Relaxed structures: Fm-3m CaF2(110) on Fm-3m AgCl(100)

3 cells of CaF2(110) on 4 of AgCl(100), with [001] along [001]; the film is strained by +1.4% and −4.4% in the plane and +2.0% along its normal. The learned potential PET-MAD placed the film on the substrate, for up to three pairs of terminations. DFT then relaxed up to 6 Å on each side of the interface, with the rest of the substrate held and the rest of the film rigid, and the same atoms of each slab alone.

The interface (32 Ag, 30 Ca, 32 Cl and 60 F atoms), relaxed in r2SCAN+rVV10:
154
Lattice="3.8906 3.8906 0 -7.7811 7.7811 0 0 0 53.76" pbc="T T F"
Cl 0.009 0.025 7.001
Cl -3.882 3.916 7.001
Cl 0.009 3.916 7.001
Cl -3.882 7.806 7.001
Ag -1.936 1.965 7.211
Ag 1.954 1.965 7.211
Ag -5.827 5.856 7.211
Ag -1.936 5.856 7.211
Ag -3.868 3.911 9.78
Ag 0.022 3.911 9.78
Ag -7.759 7.801 9.78
Ag -3.868 7.801 9.78
Cl -1.923 1.969 9.909
Cl 1.968 1.969 9.909
Cl -5.814 5.86 9.909
Cl -1.923 5.86 9.909
Cl 0 0 12.629
Ag -1.945 1.945 12.629
Ag 1.945 1.945 12.629
Cl -3.891 3.891 12.629
Cl 0 3.891 12.629
Ag -5.836 5.836 12.629
Ag -1.945 5.836 12.629
Cl -3.891 7.781 12.629
Ag 0 0 15.38
Cl -1.945 1.945 15.38
Cl 1.945 1.945 15.38
Ag -3.891 3.891 15.38
Ag 0 3.891 15.38
Cl -5.836 5.836 15.38
Cl -1.945 5.836 15.38
Ag -3.891 7.781 15.38
Cl 0 0 18.131
Ag -1.945 1.945 18.131
Ag 1.945 1.945 18.131
Cl -3.891 3.891 18.131
Cl 0 3.891 18.131
Ag -5.836 5.836 18.131
Ag -1.945 5.836 18.131
Cl -3.891 7.781 18.131
Ag 0 0 20.882
Cl -1.945 1.945 20.882
Cl 1.945 1.945 20.882
Ag -3.891 3.891 20.882
Ag 0 3.891 20.882
Cl -5.836 5.836 20.882
Cl -1.945 5.836 20.882
Ag -3.891 7.781 20.882
Ag -1.924 2.019 23.632
Cl 3.878 3.893 23.591
Ag -1.999 5.798 23.621
Ag -5.776 5.873 23.63
Cl -0.052 7.746 23.585
Ag 1.923 1.94 23.674
Cl 0.07 3.895 23.69
Cl -3.902 7.869 23.693
Ag 3.539 3.547 26.17
Cl -2.097 5.712 26.285
Ag -0.19 7.613 26.332
Cl -1.954 2.01 26.395
Cl -5.789 5.855 26.397
Cl 1.665 1.698 26.486
Ag 0.085 3.967 26.578
Ag -3.844 7.907 26.581
F -0.415 7.421 28.9
F 0.203 2.993 28.986
F -4.846 8.037 28.991
Ca 0.647 0.706 29.216
Ca -2.051 3.183 29.216
F 2.303 4.843 29.179
F -2.44 5.401 29.236
Ca -4.658 5.784 29.217
F -3 10.141 29.167
F 1.57 1.629 31.022
Ca 1.245 3.898 30.993
F 0.857 6.174 31.043
Ca -1.418 6.422 30.989
F -1.67 8.697 31.042
Ca -3.943 9.083 30.99
F 3.549 3.603 31.112
F -1.048 4.127 31.081
F -3.714 6.789 31.082
Ca 0.576 0.634 33.025
F 0.282 2.912 33
Ca -2.024 3.223 33.019
F 2.163 4.84 32.993
F -2.33 5.51 32.986
Ca -4.617 5.816 33.019
F -0.426 7.415 33.003
F -4.928 8.122 32.998
F -3 10.002 32.994
F 1.525 1.583 34.953
F 3.51 3.57 34.953
Ca 1.22 3.873 34.952
F -1.069 4.177 34.953
F 0.916 6.164 34.953
Ca -1.374 6.467 34.952
F -3.663 6.771 34.953
F -1.677 8.757 34.953
Ca -3.967 9.061 34.952
Ca 0.572 0.631 36.909
F 0.268 2.922 36.91
Ca -2.022 3.225 36.909
F 2.173 4.825 36.91
F -2.326 5.515 36.91
Ca -4.616 5.819 36.909
F -0.42 7.419 36.91
F -4.919 8.109 36.91
F -3.014 10.013 36.91
F 1.525 1.583 38.867
F 3.51 3.57 38.867
Ca 1.22 3.873 38.867
F -1.069 4.177 38.867
F 0.916 6.164 38.867
Ca -1.374 6.467 38.867
F -3.663 6.771 38.867
F -1.677 8.757 38.867
Ca -3.967 9.061 38.867
Ca 0.572 0.631 40.824
F 0.268 2.922 40.824
Ca -2.022 3.225 40.824
F 2.173 4.825 40.824
F -2.326 5.515 40.824
Ca -4.616 5.819 40.824
F -0.42 7.419 40.824
F -4.919 8.109 40.824
F -3.014 10.013 40.824
F 1.525 1.583 42.789
F 3.512 3.571 42.788
Ca 1.22 3.873 42.757
F -1.069 4.177 42.789
F 0.918 6.165 42.788
Ca -1.374 6.467 42.757
F -3.663 6.77 42.789
F -1.675 8.759 42.788
Ca -3.967 9.06 42.757
F 0.263 2.914 44.714
F 2.178 4.829 44.712
F -2.33 5.508 44.714
F -0.415 7.422 44.712
F -4.924 8.101 44.714
F -3.009 10.016 44.712
Ca 0.571 0.629 44.827
Ca -2.022 3.222 44.827
Ca -4.616 5.816 44.827
Ca 1.221 3.871 46.519
Ca -1.373 6.465 46.519
Ca -3.966 9.059 46.519
F 1.583 1.639 46.726
F 3.456 3.513 46.717
F -1.01 4.232 46.726
F 0.862 6.107 46.717
F -3.604 6.826 46.726
F -1.732 8.7 46.717

The strained slab of Fm-3m CaF2(110) alone (30 Ca and 60 F atoms), relaxed in r2SCAN+rVV10:
90
Lattice="3.8906 3.8906 0 -7.7811 7.7811 0 0 0 30.72" pbc="T T F"
F 0.213 2.868 6.548
F 2.222 4.877 6.546
F -2.381 5.461 6.548
F -0.371 7.47 6.546
F -4.974 8.055 6.548
F -2.965 10.064 6.546
Ca 0.569 0.629 6.735
Ca -2.025 3.223 6.735
Ca -4.619 5.817 6.735
Ca 1.217 3.871 8.435
Ca -1.377 6.465 8.435
Ca -3.971 9.059 8.435
F 1.527 1.588 8.545
F 3.5 3.561 8.544
F -1.067 4.182 8.545
F 0.907 6.155 8.544
F -3.66 6.776 8.545
F -1.687 8.749 8.544
Ca 0.568 0.63 10.5
F 0.265 2.921 10.464
Ca -2.026 3.224 10.5
F 2.168 4.825 10.463
F -2.329 5.515 10.464
Ca -4.62 5.818 10.5
F -0.426 7.418 10.463
F -4.923 8.108 10.464
F -3.019 10.012 10.463
F 1.52 1.583 12.425
F 3.505 3.57 12.424
Ca 1.215 3.873 12.424
F -1.074 4.177 12.425
F 0.912 6.163 12.424
Ca -1.379 6.467 12.424
F -3.667 6.771 12.425
F -1.682 8.757 12.424
Ca -3.972 9.06 12.424
Ca 0.567 0.631 14.381
F 0.263 2.921 14.381
Ca -2.027 3.225 14.381
F 2.168 4.825 14.382
F -2.33 5.515 14.381
Ca -4.621 5.818 14.381
F -0.425 7.419 14.382
F -4.924 8.109 14.381
F -3.019 10.013 14.382
F 1.52 1.583 16.339
F 3.505 3.57 16.338
Ca 1.215 3.873 16.338
F -1.074 4.177 16.339
F 0.912 6.163 16.338
Ca -1.379 6.467 16.338
F -3.667 6.771 16.339
F -1.682 8.757 16.338
Ca -3.972 9.06 16.338
Ca 0.567 0.631 18.295
F 0.263 2.921 18.296
Ca -2.027 3.225 18.295
F 2.168 4.825 18.296
F -2.33 5.515 18.296
Ca -4.621 5.818 18.295
F -0.425 7.419 18.296
F -4.924 8.109 18.296
F -3.019 10.013 18.296
Ca 1.215 3.873 20.229
Ca -1.378 6.467 20.229
Ca -3.972 9.06 20.229
F 1.52 1.583 20.261
F 3.507 3.571 20.259
F -1.074 4.177 20.261
F 0.914 6.165 20.259
F -3.668 6.77 20.261
F -1.68 8.759 20.259
F 0.259 2.914 22.186
F 2.174 4.829 22.184
F -2.335 5.507 22.186
F -0.42 7.422 22.184
F -4.929 8.101 22.186
F -3.014 10.016 22.184
Ca 0.567 0.629 22.299
Ca -2.027 3.222 22.299
Ca -4.621 5.816 22.299
Ca 1.216 3.871 23.991
Ca -1.377 6.465 23.991
Ca -3.971 9.059 23.991
F 1.579 1.638 24.198
F 3.451 3.513 24.189
F -1.015 4.232 24.198
F 0.857 6.107 24.189
F -3.609 6.826 24.198
F -1.736 8.7 24.189
